Relaxed structures: InRhF6

In InRhF6, every Rh atom was replaced by Ir or Tl. Each began in the structure of InRhF6, and the atoms and the lattice relaxed within its symmetry.

InRhF6 (R-3), relaxed in PBEsol (Quantum ESPRESSO):
{"group": "R-3", "cell": {"a": 5.089, "c": 14.071}, "sites": [["F", "18f", 0.01, 0.3201, 0.5817], ["In", "3a", 0, 0, 0], ["Rh", "3b", 0, 0, 0.5]]}

InRhF6 (R-3), relaxed in mBEEF (VASP):
{"group": "R-3", "cell": {"a": 5.141, "c": 14.141}, "sites": [["F", "18f", 0.0128, 0.652, 0.2481], ["In", "3a", 0, 0, 0], ["Rh", "3b", 0, 0, 0.5]]}

InRhF6 (R-3), relaxed in LDA (SIESTA):
{"group": "R-3", "cell": {"a": 4.865, "c": 13.996}, "sites": [["F", "18f", 0.0034, 0.3547, 0.9148], ["In", "3a", 0, 0, 0], ["Rh", "3b", 0, 0, 0.5]]}

InIrF6 (R-3), relaxed in PBEsol (Quantum ESPRESSO):
{"group": "R-3", "cell": {"a": 5.093, "c": 14.252}, "sites": [["F", "18f", 0.0077, 0.3216, 0.5825], ["In", "3a", 0, 0, 0], ["Ir", "3b", 0, 0, 0.5]]}

InIrF6 (R-3), relaxed in r2SCAN (VASP):
{"group": "R-3", "cell": {"a": 5.054, "c": 14.395}, "sites": [["F", "18f", 0.0022, 0.3233, 0.5826], ["In", "3a", 0, 0, 0], ["Ir", "3b", 0, 0, 0.5]]}

InIrF6 (R-3), relaxed in mBEEF (VASP):
{"group": "R-3", "cell": {"a": 5.143, "c": 14.314}, "sites": [["F", "18f", 0.0112, 0.6546, 0.249], ["In", "3a", 0, 0, 0], ["Ir", "3b", 0, 0, 0.5]]}

InIrF6 (R-3), relaxed in LDA (SIESTA):
{"group": "R-3", "cell": {"a": 4.873, "c": 14.204}, "sites": [["F", "18f", 0.0054, 0.3555, 0.9155], ["In", "3a", 0, 0, 0], ["Ir", "3b", 0, 0, 0.5]]}

InTlF6 (R-3), relaxed in mBEEF (VASP):
{"group": "R-3", "cell": {"a": 5.378, "c": 15.001}, "sites": [["F", "18f", 0.0077, 0.3635, 0.7481], ["In", "3a", 0, 0, 0], ["Tl", "3b", 0, 0, 0.5]]}

InTlF6 (R-3), relaxed in LDA (SIESTA) (doubtful: it relaxed to a cell whose proportions differ from the given one's by over 8%):
{"group": "R-3", "cell": {"a": 5.025, "c": 15.044}, "sites": [["F", "18f", 0.0096, 0.6865, 0.748], ["In", "3a", 0, 0, 0], ["Tl", "3b", 0, 0, 0.5]]}

InTlF6 (R-3), held on the lattice of InRhF6, relaxed in HSE06 (VASP):
{"group": "R-3", "cell": {"a": 5.207, "c": 14.075}, "sites": [["F", "18f", 0.001, 0.3428, 0.5845], ["In", "3a", 0, 0, 0], ["Tl", "3b", 0, 0, 0.5]]}

InTlF6 (R-3), held on the lattice of InRhF6, relaxed in PBEsol (Quantum ESPRESSO):
{"group": "R-3", "cell": {"a": 5.089, "c": 14.071}, "sites": [["F", "18f", 0.0115, 0.6906, 0.7485], ["In", "3a", 0, 0, 0], ["Tl", "3b", 0, 0, 0.5]]}

InTlF6 (R-3), held on the lattice of InRhF6, relaxed in r2SCAN (VASP):
{"group": "R-3", "cell": {"a": 5.04, "c": 14.212}, "sites": [["F", "18f", 0.0108, 0.694, 0.7487], ["In", "3a", 0, 0, 0], ["Tl", "3b", 0, 0, 0.5]]}

InTlF6 (R-3), held on the lattice of InRhF6, relaxed in mBEEF (VASP):
{"group": "R-3", "cell": {"a": 5.142, "c": 14.14}, "sites": [["F", "18f", 0.0084, 0.6567, 0.4153], ["In", "3a", 0, 0, 0], ["Tl", "3b", 0, 0, 0.5]]}

InTlF6 (R-3), held on the lattice of InRhF6, relaxed in LDA (SIESTA):
{"group": "R-3", "cell": {"a": 4.86, "c": 14.003}, "sites": [["F", "18f", 0.0127, 0.7147, 0.7488], ["In", "3a", 0, 0, 0], ["Tl", "3b", 0, 0, 0.5]]}
